Relaxed crystal structures

NaInNb2Te4 (P-3m1), relaxed in r2SCAN+rVV10:
{"group": "P-3m1", "cell": {"a": 3.772, "c": 16.794}, "sites": [["Na", "1a", 0, 0, 0], ["In", "1b", 0, 0, 0.5], ["Nb", "2c", 0, 0, 0.2401], ["Te", "2d", "1/3", "2/3", 0.1346], ["Te", "2d", "1/3", "2/3", 0.3461]]}

In2Sn3Te4 (P-3m1), relaxed in r2SCAN:
{"group": "P-3m1", "cell": {"a": 4.531, "c": 16.253}, "sites": [["Sn", "1a", 0, 0, 0], ["Te", "2d", "1/3", "2/3", 0.1119], ["Sn", "2d", "1/3", "2/3", 0.7771], ["Te", "2c", 0, 0, 0.3358], ["In", "2d", "1/3", "2/3", 0.442]]}

NaNbTe2 (R3m), relaxed in r2SCAN:
{"group": "R3m", "cell": {"a": 3.82, "c": 24.203}, "sites": [["Na", "3a", 0, 0, 0.8333], ["Nb", "3a", 0, 0, -0.001], ["Te", "3a", 0, 0, 0.2598], ["Te", "3a", 0, 0, 0.4053]]}
